Relaxed point defects in RhAs2 (P21/c)

Each is one defect in a periodic cell, named by the atoms that it adds and removes. Nearby atoms may have rearranged, and its site needn't be the most stable one. Unless it was free, the lattice is the bulk crystal's, which may come from another functional.

One interstitial As atom (As49Rh24, charge -1), loosely relaxed in r2SCAN:
73
Lattice="1.0082 0 11.2748 8.6337 -6.1051 -5.6179 8.6337 6.1051 -5.6179" pbc="T T T"
As 15.821 -0.81 -10.214
As 14.215 0.775 -9.225
Rh 13.91 0.042 -6.967
As 16.152 0.779 -6.594
As 12.942 2.299 -6.38
As 11.66 -0.055 -5.606
As 10.405 -2.319 -4.853
As 10.406 3.795 -4.871
As 7.186 -0.794 -4.626
As 13.48 -0.872 -4.311
Rh 9.414 -0.062 -4.256
Rh 15.709 0.023 -4.342
Rh 6.5 -3.056 -4.013
Rh 6.511 3.041 -4.013
Rh 12.652 3.079 -3.971
Rh 12.614 -3.088 -3.941
As 8.772 -3.888 -3.798
As 8.797 2.225 -3.793
As 5.611 0.762 -3.562
As 11.804 0.879 -3.329
As 9.128 -0.789 -1.999
As 15.235 -0.792 -1.992
As 9.105 5.335 -2.043
As 5.936 -2.24 -1.804
As 5.918 3.864 -1.813
As 12.012 3.851 -1.768
As 11.976 -2.297 -1.736
Rh 8.209 -3.067 -1.592
Rh 8.206 3.056 -1.597
Rh 5.241 0.01 -1.198
Rh 11.309 -0.026 -1.107
Rh 17.447 -0.017 -1.135
As 7.53 0.799 -1.008
As 13.637 0.794 -1.015
As 10.392 -3.863 -0.706
As 4.311 2.294 -0.735
As 10.408 2.27 -0.716
As 7.858 -2.26 0.75
As 13.95 -2.282 0.764
As 7.879 3.836 0.766
As 4.633 -0.779 1.01
As 10.717 -0.803 1.059
Rh 0.841 -0.025 1.211
Rh 6.914 0.007 1.186
Rh 13.042 0.013 1.151
Rh 10.057 -3.063 1.647
Rh 10.069 3.056 1.625
As 12.35 -3.864 1.813
As 6.314 -3.834 1.818
As 6.269 2.255 1.821
As 12.376 2.282 1.783
As 9.123 0.781 2.047
As 9.215 -5.339 2.13
As 3.055 0.754 2.092
As 12.575 -0.905 3.363
As 6.522 -0.777 3.541
As 9.457 3.84 3.847
As 9.421 -2.281 3.853
Rh 5.67 -3.053 4.02
Rh 11.711 -3.101 4.012
Rh 5.655 3.037 4.042
Rh 11.745 3.077 3.989
Rh 8.668 -0.03 4.4
As 10.907 0.871 4.385
Rh 2.681 -0.016 4.457
As 4.972 0.784 4.612
As 7.87 -3.855 4.919
As 7.849 2.259 4.899
As 5.328 -2.257 6.373
As 2.124 -0.797 6.675
Rh 4.415 0.004 6.827
As 4.038 -0.767 9.192
As 2.458 0.764 10.275

One interstitial As atom (As49Rh24, charge -3), relaxed in r2SCAN:
73
Lattice="1.0082 0 11.2748 8.6337 -6.1051 -5.6179 8.6337 6.1051 -5.6179" pbc="T T T"
As 15.829 -0.805 -10.217
As 14.22 0.788 -9.245
Rh 13.854 0.007 -7.002
As 16.105 0.76 -6.555
As 12.926 2.287 -6.38
As 11.658 -0.016 -5.605
As 10.415 3.814 -4.857
As 10.429 -2.299 -4.847
As 7.239 -0.776 -4.665
As 13.556 -0.913 -4.464
Rh 15.757 0.012 -4.256
Rh 9.479 -0.028 -4.211
Rh 12.636 -3.089 -3.97
Rh 6.521 -3.046 -4.033
Rh 6.513 3.042 -4.027
Rh 12.649 3.081 -3.972
As 8.788 -3.869 -3.786
As 8.809 2.239 -3.78
As 5.637 0.748 -3.581
As 11.821 0.864 -3.347
As 9.126 -0.803 -1.973
As 15.248 -0.801 -1.972
As 9.077 5.345 -2.023
As 5.927 -2.253 -1.819
As 11.99 -2.296 -1.761
As 11.998 3.845 -1.768
As 5.906 3.852 -1.823
Rh 8.192 -3.077 -1.572
Rh 8.203 3.052 -1.578
Rh 5.229 -0.007 -1.214
Rh 11.326 -0.04 -1.107
Rh 17.45 -0.018 -1.122
As 7.522 0.793 -1.004
As 13.639 0.783 -1.012
As 10.391 -3.857 -0.711
As 4.302 2.274 -0.75
As 10.41 2.261 -0.72
As 7.86 -2.274 0.766
As 13.949 -2.274 0.767
As 7.876 3.838 0.785
As 4.638 -0.783 1.005
As 10.722 -0.797 1.057
Rh 13.032 0.025 1.149
Rh 0.853 -0.009 1.227
Rh 6.908 0.003 1.175
Rh 10.079 -3.058 1.644
Rh 10.068 3.06 1.616
As 6.315 -3.856 1.833
As 12.363 -3.858 1.816
As 6.276 2.252 1.826
As 12.368 2.283 1.805
As 9.113 0.786 2.023
As 3.062 0.76 2.09
As 9.257 -5.323 2.151
As 12.548 -0.878 3.385
As 6.476 -0.795 3.52
As 9.414 -2.265 3.837
As 9.452 3.839 3.844
Rh 5.649 -3.061 4.024
Rh 11.714 -3.095 4.019
Rh 11.729 3.076 4.016
Rh 5.657 3.031 4.051
Rh 8.609 -0.028 4.315
Rh 2.662 -0.02 4.463
As 10.816 0.898 4.492
As 4.955 0.777 4.599
As 7.866 -3.847 4.905
As 7.849 2.253 4.886
As 5.334 -2.261 6.378
As 2.138 -0.791 6.686
Rh 4.43 0.008 6.822
As 4.03 -0.775 9.196
As 2.453 0.769 10.281

One interstitial As atom (As49Rh24, charge +2, atomic moments summing to 0.8 μB), loosely relaxed in r2SCAN:
73
Lattice="1.0082 0 11.2748 8.6337 -6.1051 -5.6179 8.6337 6.1051 -5.6179" pbc="T T T"
As 15.801 -0.796 -10.213
As 14.199 0.792 -9.191
Rh 13.87 0.035 -6.837
As 16.171 0.789 -6.61
As 12.962 2.323 -6.363
As 11.569 -0.526 -5.712
As 10.409 3.823 -4.884
As 10.299 -2.463 -4.727
As 7.176 -0.787 -4.606
Rh 9.46 -0.013 -4.362
Rh 15.674 0.036 -4.401
As 13.484 -0.844 -4.264
Rh 6.478 -3.043 -3.999
Rh 6.507 3.059 -4.002
Rh 12.632 3.08 -3.989
Rh 12.602 -3.105 -3.92
As 8.8 2.259 -3.818
As 8.682 -3.973 -3.743
As 5.611 0.785 -3.542
As 11.769 0.85 -3.399
As 9.118 -0.779 -2.041
As 15.231 -0.792 -2.01
As 9.119 5.322 -2.043
As 5.918 -2.237 -1.792
As 5.918 3.859 -1.781
As 12.011 3.852 -1.771
As 11.985 -2.295 -1.721
Rh 8.195 -3.064 -1.581
Rh 8.21 3.053 -1.602
Rh 5.24 0.007 -1.178
Rh 11.308 -0.011 -1.15
Rh 17.426 0.002 -1.145
As 13.635 0.816 -1.06
As 7.532 0.801 -1.018
As 10.393 -3.854 -0.691
As 4.331 2.266 -0.694
As 10.409 2.279 -0.718
As 13.961 -2.279 0.741
As 7.868 -2.248 0.757
As 7.874 3.842 0.757
As 4.651 -0.781 1.027
As 10.713 -0.78 1.036
Rh 13.042 0.056 1.094
Rh 0.832 -0.026 1.206
Rh 6.94 0.013 1.192
Rh 10.062 3.076 1.633
Rh 10.067 -3.039 1.662
As 6.306 -3.814 1.803
As 12.349 -3.844 1.827
As 6.271 2.255 1.817
As 12.365 2.311 1.762
As 9.194 -5.314 2.126
As 3.053 0.739 2.099
As 9.132 0.797 2.059
As 12.743 -0.926 3.217
As 6.56 -0.769 3.548
As 9.444 -2.272 3.87
As 9.462 3.856 3.852
Rh 5.673 -3.041 4
Rh 5.664 3.031 4.035
Rh 11.77 3.08 4.003
Rh 11.75 -3.079 4.078
Rh 8.738 -0.015 4.446
As 10.93 0.893 4.412
Rh 2.684 -0.009 4.464
As 4.982 0.785 4.616
As 7.862 -3.832 4.917
As 7.865 2.275 4.913
As 5.318 -2.235 6.353
As 2.117 -0.78 6.677
Rh 4.412 0.019 6.835
As 4.053 -0.756 9.193
As 2.452 0.769 10.269

One interstitial As atom (As49Rh24, charge +4, atomic moments summing to 0.8 μB), relaxed in r2SCAN:
73
Lattice="1.0082 0 11.2748 8.6337 -6.1051 -5.6179 8.6337 6.1051 -5.6179" pbc="T T T"
As 15.804 -0.792 -10.2
As 14.208 0.793 -9.164
Rh 13.844 0.007 -6.799
As 16.17 0.788 -6.624
As 12.947 2.348 -6.361
As 11.559 -0.359 -5.77
As 10.417 3.852 -4.888
As 10.379 -2.451 -4.804
As 7.18 -0.793 -4.588
Rh 9.498 0.014 -4.416
Rh 15.626 0.031 -4.423
As 13.463 -0.865 -4.254
Rh 6.494 -3.041 -3.995
Rh 6.515 3.055 -3.993
Rh 12.617 3.081 -3.987
Rh 12.612 -3.106 -3.923
As 8.709 -3.932 -3.762
As 8.814 2.282 -3.819
As 5.61 0.783 -3.537
As 11.755 0.858 -3.36
As 9.131 -0.785 -2.058
As 9.119 5.317 -2.051
As 15.205 -0.795 -2
As 5.932 -2.24 -1.792
As 5.919 3.834 -1.767
As 12.011 3.85 -1.765
As 11.979 -2.302 -1.719
Rh 8.203 -3.067 -1.594
Rh 8.214 3.046 -1.604
Rh 5.247 -0.006 -1.171
Rh 17.405 0.005 -1.151
Rh 11.311 -0.014 -1.13
As 7.543 0.79 -1.022
As 13.632 0.816 -1.024
As 10.395 -3.862 -0.691
As 4.333 2.247 -0.687
As 10.408 2.28 -0.706
As 13.969 -2.295 0.737
As 7.869 -2.261 0.752
As 7.869 3.84 0.752
As 4.66 -0.781 1.041
As 10.71 -0.794 1.046
Rh 13.04 0.045 1.142
Rh 0.834 -0.004 1.193
Rh 6.957 0.001 1.2
Rh 10.06 3.082 1.64
Rh 10.06 -3.051 1.666
As 12.344 -3.867 1.8
As 6.289 -3.815 1.799
As 6.279 2.244 1.815
As 12.361 2.31 1.768
As 9.168 -5.319 2.116
As 3.05 0.739 2.103
As 9.144 0.795 2.055
As 12.783 -1.028 3.225
As 6.569 -0.781 3.553
As 9.439 3.87 3.842
As 9.449 -2.285 3.872
Rh 11.756 -3.113 4.045
Rh 5.671 -3.048 4.006
Rh 5.658 3.024 4.026
Rh 11.759 3.112 3.995
Rh 2.685 -0.012 4.461
Rh 8.758 -0.018 4.478
As 10.846 1 4.452
As 4.986 0.777 4.613
As 7.86 -3.833 4.92
As 7.851 2.282 4.921
As 5.323 -2.245 6.358
As 2.109 -0.781 6.67
Rh 4.415 0.004 6.829
As 4.065 -0.75 9.187
As 2.44 0.757 10.248

Rh in place of one As atom (As47Rh25, charge +2), relaxed in r2SCAN:
72
Lattice="1.0082 0 11.2748 8.6337 -6.1051 -5.6179 8.6337 6.1051 -5.6179" pbc="T T T"
As 15.847 -0.828 -10.246
As 14.538 0.804 -8.974
Rh 16.216 0.699 -6.971
Rh 13.768 -0.069 -6.756
As 12.964 2.274 -6.342
As 10.413 -2.262 -4.888
As 10.397 3.841 -4.877
As 7.185 -0.766 -4.611
As 13.225 -0.807 -4.56
Rh 9.497 0.016 -4.418
Rh 15.533 -0.007 -4.443
Rh 12.598 -3.055 -3.975
Rh 6.54 -3.008 -4.012
Rh 6.502 3.052 -4.008
Rh 12.596 3.072 -3.986
As 8.837 -3.809 -3.832
As 8.804 2.265 -3.823
As 5.592 0.775 -3.54
As 11.685 0.803 -3.522
As 9.129 5.289 -2.116
As 15.214 -0.777 -2.046
As 9.146 -0.738 -2.045
As 5.919 -2.244 -1.79
As 5.887 3.81 -1.772
As 12.017 3.851 -1.764
Rh 8.251 -2.948 -1.658
As 12.009 -2.269 -1.749
Rh 8.212 3.03 -1.6
Rh 5.229 0.001 -1.18
Rh 17.411 -0.002 -1.172
Rh 11.352 0.003 -1.13
As 7.53 0.786 -1.001
As 13.657 0.793 -0.953
As 10.36 -3.825 -0.72
As 4.304 2.254 -0.718
As 10.428 2.273 -0.72
As 7.849 -2.271 0.736
As 13.94 -2.272 0.785
As 7.837 3.838 0.764
As 4.643 -0.785 1.033
As 10.776 -0.788 1.077
Rh 0.867 0.004 1.168
Rh 6.942 0.005 1.211
Rh 13.076 -0.003 1.311
Rh 10.052 -3.053 1.639
Rh 10.062 3.06 1.631
As 6.253 -3.85 1.765
As 12.347 -3.846 1.828
As 6.262 2.258 1.815
As 12.381 2.263 1.845
As 9.098 -5.341 2.062
As 3.06 0.783 2.081
As 9.149 0.776 2.091
As 6.578 -0.783 3.559
As 12.611 -0.802 3.612
As 9.449 -2.262 3.847
As 9.464 3.842 3.852
Rh 5.672 -3.055 4.017
Rh 11.744 -3.065 4.041
Rh 5.664 3.039 4.03
Rh 11.762 3.053 4.045
Rh 2.67 0.001 4.443
Rh 8.786 0.002 4.459
As 4.985 0.78 4.62
As 11.069 0.809 4.638
As 7.865 -3.829 4.906
As 7.875 2.266 4.9
As 5.318 -2.264 6.388
As 2.09 -0.792 6.66
Rh 4.394 0.005 6.837
As 4.029 -0.78 9.197
As 2.448 0.786 10.232

Rh in place of one As atom (As47Rh25, charge +4), relaxed in r2SCAN:
72
Lattice="1.0082 0 11.2748 8.6337 -6.1051 -5.6179 8.6337 6.1051 -5.6179" pbc="T T T"
As 15.817 -0.776 -10.232
As 14.232 0.796 -9.187
Rh 13.873 0.004 -6.812
As 16.168 0.788 -6.639
As 12.974 2.265 -6.378
As 10.422 3.858 -4.896
As 13.263 -0.851 -4.629
As 7.176 -0.766 -4.633
Rh 9.447 0.143 -4.535
Rh 15.576 -0.002 -4.423
Rh 12.646 -3.123 -4.077
Rh 6.531 -3.034 -4.021
Rh 12.605 3.046 -4.004
Rh 6.506 3.072 -4.02
As 8.806 2.322 -3.875
As 8.851 -3.854 -3.83
As 11.652 0.727 -3.588
As 5.598 0.782 -3.559
Rh 10.19 -1.99 -3.276
As 9.14 5.328 -2.069
As 15.222 -0.784 -2.049
As 5.924 -2.277 -1.799
As 12.013 3.829 -1.788
As 5.909 3.853 -1.811
As 12.031 -2.343 -1.729
Rh 8.253 -3.052 -1.592
As 9.051 -0.747 -1.619
Rh 8.216 3.061 -1.62
Rh 5.23 -0.027 -1.194
Rh 11.313 -0.044 -1.156
Rh 17.423 -0.009 -1.162
As 13.624 0.785 -1.016
As 7.422 0.9 -0.978
As 4.324 2.251 -0.757
As 10.414 2.281 -0.734
As 10.455 -3.886 -0.638
As 7.869 -2.283 0.816
As 13.954 -2.246 0.785
As 7.875 3.844 0.759
As 4.646 -0.81 1.027
As 10.758 -0.808 1.114
Rh 0.869 0.007 1.179
Rh 6.944 0.005 1.21
Rh 13.04 0.025 1.206
Rh 10.068 3.06 1.639
Rh 10.064 -3.058 1.686
As 6.244 -3.874 1.807
As 12.367 -3.851 1.838
As 6.287 2.265 1.81
As 12.375 2.28 1.796
As 9.152 -5.337 2.087
As 3.08 0.747 2.073
As 9.15 0.784 2.088
As 6.579 -0.787 3.569
As 12.68 -0.804 3.63
As 9.49 -2.27 3.903
As 9.479 3.849 3.855
Rh 5.675 -3.058 4.013
Rh 11.834 -3.097 4.023
Rh 5.716 3.035 4.026
Rh 11.783 3.069 4.017
Rh 2.707 -0.023 4.448
Rh 8.767 -0.002 4.443
As 5.003 0.785 4.618
As 11.051 0.833 4.573
As 7.887 -3.835 4.91
As 7.881 2.282 4.906
As 5.329 -2.258 6.359
As 2.122 -0.8 6.664
Rh 4.412 0.005 6.835
As 4.05 -0.788 9.185
As 2.455 0.773 10.22

Rh in place of one As atom (As47Rh25, charge -4), loosely relaxed in r2SCAN:
72
Lattice="1.0082 0 11.2748 8.6337 -6.1051 -5.6179 8.6337 6.1051 -5.6179" pbc="T T T"
As 15.854 -0.771 -10.216
As 14.259 0.776 -9.163
Rh 13.874 0 -6.811
As 16.158 0.8 -6.595
As 12.97 2.274 -6.343
Rh 10.304 -2.347 -4.884
As 10.387 3.84 -4.826
As 7.16 -0.763 -4.574
As 13.244 -0.811 -4.598
Rh 15.573 0.016 -4.371
Rh 9.425 0.077 -4.362
Rh 12.693 -3.093 -4.002
Rh 6.485 -3.037 -3.996
Rh 6.481 3.085 -4.026
Rh 12.597 3.063 -3.993
As 8.866 -3.748 -3.829
As 8.769 2.302 -3.779
As 5.58 0.801 -3.542
As 11.677 0.765 -3.54
As 9.103 -0.765 -2.029
As 15.184 -0.776 -2.03
As 9.111 5.339 -2.022
As 11.942 -2.261 -1.879
As 5.923 -2.257 -1.776
As 5.924 3.844 -1.786
As 12.017 3.838 -1.769
Rh 8.2 -3.047 -1.545
Rh 8.216 3.058 -1.529
Rh 5.223 -0.002 -1.186
Rh 11.315 -0.001 -1.166
Rh 17.402 0.001 -1.185
As 7.523 0.797 -0.962
As 13.611 0.784 -0.969
As 10.404 -3.824 -0.718
As 4.324 2.27 -0.72
As 10.429 2.271 -0.708
As 7.857 -2.271 0.819
As 13.926 -2.261 0.764
As 7.855 3.848 0.805
As 4.676 -0.791 1.052
As 10.749 -0.797 1.063
Rh 0.89 0.018 1.261
Rh 6.98 0.005 1.262
Rh 13.046 0.01 1.257
Rh 10.058 -3.037 1.643
Rh 10.068 3.061 1.642
As 12.348 -3.842 1.785
As 6.257 -3.839 1.853
As 6.299 2.267 1.855
As 12.352 2.257 1.864
As 9.152 -5.307 2.103
As 3.107 0.783 2.105
As 9.178 0.771 2.129
As 6.594 -0.787 3.615
As 12.673 -0.803 3.634
As 9.473 3.855 3.862
Rh 11.866 -3.148 3.974
Rh 5.668 -3.063 4.083
As 9.609 -2.277 4.096
Rh 5.68 3.048 4.063
Rh 11.77 3.041 4.081
Rh 2.695 -0.015 4.459
Rh 8.792 0.009 4.485
As 4.988 0.791 4.632
As 11.085 0.783 4.679
As 7.887 -3.831 4.942
As 7.878 2.284 4.909
As 5.301 -2.275 6.424
As 2.102 -0.783 6.675
Rh 4.399 0.001 6.849
As 4.027 -0.784 9.227
As 2.451 0.772 10.273

Rh in place of one As atom (As47Rh25, charge +1, atomic moments summing to 0.9 μB), loosely relaxed in r2SCAN:
72
Lattice="1.0082 0 11.2748 8.6337 -6.1051 -5.6179 8.6337 6.1051 -5.6179" pbc="T T T"
As 15.859 -0.821 -10.243
As 14.531 0.801 -8.983
Rh 16.156 0.729 -6.935
Rh 13.668 -0.082 -6.811
As 12.949 2.267 -6.341
As 10.417 -2.26 -4.887
As 10.398 3.844 -4.875
As 7.189 -0.771 -4.607
As 13.247 -0.799 -4.583
Rh 9.498 0.024 -4.418
Rh 15.554 -0.014 -4.428
Rh 12.602 -3.053 -3.972
Rh 6.548 -3.014 -4.01
Rh 6.508 3.055 -4.002
Rh 12.604 3.068 -3.987
As 8.847 -3.809 -3.832
As 8.811 2.276 -3.813
As 5.6 0.774 -3.537
As 11.698 0.793 -3.526
As 15.21 -0.78 -2.053
As 9.148 -0.734 -2.054
As 9.125 5.34 -2.079
As 5.925 -2.255 -1.787
As 5.865 3.813 -1.782
As 12.018 3.846 -1.768
Rh 8.259 -2.955 -1.655
As 12.01 -2.268 -1.749
Rh 8.197 3.049 -1.594
Rh 5.233 -0.006 -1.176
Rh 17.415 -0.008 -1.176
Rh 11.354 0.007 -1.135
As 7.531 0.793 -1.003
As 13.664 0.787 -0.95
As 10.383 -3.828 -0.719
As 4.3 2.249 -0.718
As 10.424 2.278 -0.723
As 7.853 -2.273 0.737
As 13.945 -2.274 0.785
As 7.836 3.841 0.761
As 4.646 -0.787 1.035
As 10.775 -0.783 1.072
Rh 0.875 0.007 1.163
Rh 6.944 0.006 1.21
Rh 13.08 -0.002 1.322
Rh 10.058 -3.05 1.638
Rh 10.062 3.059 1.628
As 6.262 -3.855 1.769
As 12.352 -3.849 1.826
As 6.265 2.26 1.818
As 12.38 2.267 1.844
As 9.114 -5.342 2.057
As 3.058 0.777 2.083
As 9.153 0.777 2.096
As 6.575 -0.784 3.559
As 12.555 -0.812 3.601
As 9.44 -2.267 3.845
As 9.459 3.839 3.845
Rh 5.674 -3.062 4.017
Rh 11.73 -3.074 4.039
Rh 5.67 3.04 4.033
Rh 11.757 3.056 4.043
Rh 2.699 -0.009 4.447
Rh 8.776 0 4.463
As 4.997 0.783 4.627
As 11.053 0.814 4.637
As 7.87 -3.836 4.909
As 7.877 2.269 4.91
As 5.325 -2.273 6.384
As 2.102 -0.793 6.654
Rh 4.405 0.001 6.841
As 4.037 -0.783 9.194
As 2.451 0.776 10.231

Rh in place of one As atom (As47Rh25, charge +3, atomic moments summing to 0.8 μB), relaxed in r2SCAN:
72
Lattice="1.0082 0 11.2748 8.6337 -6.1051 -5.6179 8.6337 6.1051 -5.6179" pbc="T T T"
As 15.82 -0.778 -10.229
As 14.236 0.795 -9.182
Rh 13.872 0.005 -6.814
As 16.167 0.781 -6.637
As 12.966 2.272 -6.374
As 10.428 3.853 -4.901
As 7.18 -0.765 -4.633
As 13.264 -0.845 -4.627
Rh 9.459 0.146 -4.532
Rh 15.574 -0.004 -4.422
Rh 12.635 -3.116 -4.086
Rh 6.53 -3.034 -4.019
Rh 12.61 3.048 -4.002
Rh 6.506 3.074 -4.017
As 8.807 2.323 -3.875
As 8.846 -3.865 -3.828
As 11.661 0.738 -3.586
As 5.602 0.783 -3.561
Rh 10.171 -2.005 -3.305
As 15.223 -0.784 -2.052
As 9.139 5.323 -2.065
As 5.922 -2.276 -1.797
As 12.018 3.83 -1.788
As 5.913 3.856 -1.807
As 12.017 -2.339 -1.745
Rh 8.242 -3.06 -1.579
As 9.061 -0.762 -1.626
Rh 8.218 3.058 -1.618
Rh 5.235 -0.024 -1.193
Rh 11.319 -0.04 -1.157
Rh 17.429 -0.007 -1.16
As 13.629 0.78 -1.012
As 7.431 0.893 -0.979
As 4.33 2.257 -0.761
As 10.42 2.28 -0.738
As 10.451 -3.885 -0.643
As 7.868 -2.282 0.823
As 13.95 -2.251 0.78
As 7.864 3.841 0.757
As 4.648 -0.811 1.023
As 10.761 -0.809 1.113
Rh 0.871 -0.005 1.185
Rh 6.944 0.005 1.212
Rh 13.042 0.019 1.207
Rh 10.067 3.061 1.629
Rh 10.069 -3.059 1.691
As 6.252 -3.875 1.811
As 12.373 -3.846 1.848
As 6.269 2.267 1.805
As 12.372 2.278 1.798
As 9.151 -5.339 2.097
As 3.079 0.749 2.065
As 9.149 0.785 2.084
As 6.58 -0.788 3.569
As 12.676 -0.798 3.622
As 9.472 3.851 3.845
As 9.502 -2.266 3.926
Rh 5.676 -3.064 4.016
Rh 11.833 -3.091 4.038
Rh 5.711 3.036 4.025
Rh 11.774 3.071 4.011
Rh 2.708 -0.022 4.447
Rh 8.766 0.005 4.441
As 5.001 0.786 4.616
As 11.05 0.836 4.573
As 7.885 -3.834 4.908
As 7.88 2.285 4.905
As 5.33 -2.261 6.364
As 2.119 -0.797 6.662
Rh 4.412 0.005 6.833
As 4.048 -0.78 9.185
As 2.458 0.779 10.233

Rh in place of one As atom (As47Rh25, charge -1, atomic moments summing to 0.9 μB), loosely relaxed in r2SCAN:
72
Lattice="1.0082 0 11.2748 8.6337 -6.1051 -5.6179 8.6337 6.1051 -5.6179" pbc="T T T"
As 15.826 -0.783 -10.213
As 14.292 0.782 -9.091
Rh 13.809 -0.022 -6.813
As 12.989 2.249 -6.349
As 10.406 -2.266 -4.874
As 10.408 3.834 -4.882
As 7.196 -0.789 -4.596
As 13.311 -0.78 -4.589
Rh 9.491 0.015 -4.432
Rh 15.567 -0.049 -4.245
Rh 6.521 -3.044 -4.005
Rh 12.607 -3.043 -3.986
Rh 6.52 3.058 -3.995
Rh 12.606 3.057 -3.99
As 8.815 -3.844 -3.819
As 8.812 2.264 -3.822
As 5.616 0.779 -3.538
As 11.707 0.763 -3.533
As 9.104 5.305 -2.151
As 9.129 -0.776 -2.069
As 15.208 -0.788 -1.959
As 5.94 -2.269 -1.776
As 12.022 -2.254 -1.783
As 12.008 3.838 -1.776
As 5.923 3.871 -1.783
Rh 8.235 -3.006 -1.643
Rh 8.219 3.038 -1.605
Rh 5.248 -0.003 -1.177
Rh 11.344 -0.005 -1.168
Rh 17.42 -0.021 -1.15
As 7.544 0.78 -1.002
As 13.63 0.803 -0.961
As 10.386 -3.817 -0.697
As 4.341 2.278 -0.731
As 10.426 2.265 -0.716
Rh 8.485 -5.441 -0.519
As 7.849 -2.279 0.747
As 13.961 -2.264 0.787
As 7.851 3.833 0.783
As 4.646 -0.789 1.036
As 10.765 -0.782 1.061
Rh 0.872 0.005 1.149
Rh 6.939 0.007 1.214
Rh 13.062 0.017 1.242
Rh 10.068 3.051 1.642
Rh 10.079 -3.031 1.656
As 6.262 -3.873 1.808
As 12.373 -3.837 1.836
As 6.26 2.257 1.821
As 12.379 2.268 1.836
As 9.193 -5.327 2.067
As 3.055 0.782 2.079
As 9.157 0.775 2.101
As 6.578 -0.783 3.571
As 12.68 -0.774 3.589
As 9.47 -2.262 3.867
As 9.474 3.833 3.862
Rh 5.671 -3.056 4.031
Rh 11.769 -3.052 4.045
Rh 5.669 3.038 4.044
Rh 11.772 3.044 4.047
Rh 2.695 -0.018 4.443
Rh 8.787 -0.003 4.466
As 4.986 0.778 4.622
As 11.09 0.794 4.637
As 7.881 -3.842 4.914
As 7.877 2.267 4.917
As 5.324 -2.265 6.393
As 2.126 -0.802 6.679
Rh 4.426 0.016 6.842
As 4.047 -0.777 9.199
As 2.462 0.79 10.232

As in place of one Rh atom (As49Rh23, charge +2), loosely relaxed in r2SCAN:
72
Lattice="1.0082 0 11.2748 8.6337 -6.1051 -5.6179 8.6337 6.1051 -5.6179" pbc="T T T"
As 14.242 0.767 -9.18
Rh 13.884 -0.016 -6.813
As 16.166 0.791 -6.619
As 12.969 2.273 -6.357
As 10.427 -2.259 -4.886
As 10.452 3.66 -4.903
As 7.176 -0.775 -4.602
As 13.277 -0.793 -4.605
Rh 9.482 0.005 -4.426
Rh 15.569 0.006 -4.404
Rh 12.616 -3.051 -3.99
Rh 6.498 -3.042 -4.007
Rh 6.517 3.079 -4.031
Rh 12.618 3.056 -3.975
As 8.794 -3.709 -3.821
As 8.79 2.251 -3.812
As 5.601 0.795 -3.536
As 11.7 0.767 -3.538
As 9.112 -0.778 -2.059
As 15.128 -0.795 -2.086
As 9.177 5.306 -1.875
As 5.912 -2.253 -1.786
As 12.007 -2.262 -1.778
As 5.912 3.83 -1.802
As 12.022 3.824 -1.734
Rh 8.224 -3.07 -1.597
Rh 8.217 3.046 -1.588
Rh 17.31 0.003 -1.296
Rh 5.226 -0.002 -1.168
Rh 11.316 -0.012 -1.175
As 7.522 0.79 -1.011
As 13.604 0.795 -1.006
As 10.434 -3.831 -0.71
As 4.307 2.271 -0.743
As 10.415 2.257 -0.714
As 13.945 -2.258 0.75
As 7.855 -2.262 0.764
As 7.86 3.828 0.77
As 16.758 -0.78 0.908
As 10.737 -0.785 1.04
As 4.672 -0.796 1.051
Rh 6.957 0.008 1.202
Rh 13.028 0.014 1.205
As 0.969 -0.017 1.345
Rh 10.069 -3.04 1.624
Rh 10.067 3.05 1.649
As 6.265 -3.848 1.812
As 12.366 -3.83 1.819
As 6.278 2.258 1.811
As 12.354 2.258 1.816
As 9.159 -5.306 2.02
As 9.163 0.772 2.099
As 3.203 0.775 2.217
As 6.591 -0.781 3.566
As 12.674 -0.777 3.561
As 9.458 -2.257 3.845
As 9.42 3.853 3.823
Rh 5.67 -3.062 4.028
Rh 11.741 -3.055 4.021
Rh 5.662 3.045 4.02
Rh 11.737 3.05 4.04
Rh 2.736 -0.025 4.522
Rh 8.789 -0.012 4.46
As 5.028 0.79 4.637
As 11.079 0.778 4.629
As 7.875 -3.84 4.879
As 7.869 2.264 4.898
As 5.31 -2.257 6.394
As 2.12 -0.805 6.693
Rh 4.41 0.015 6.844
As 4.014 -0.757 9.211
As 2.349 0.779 10.154
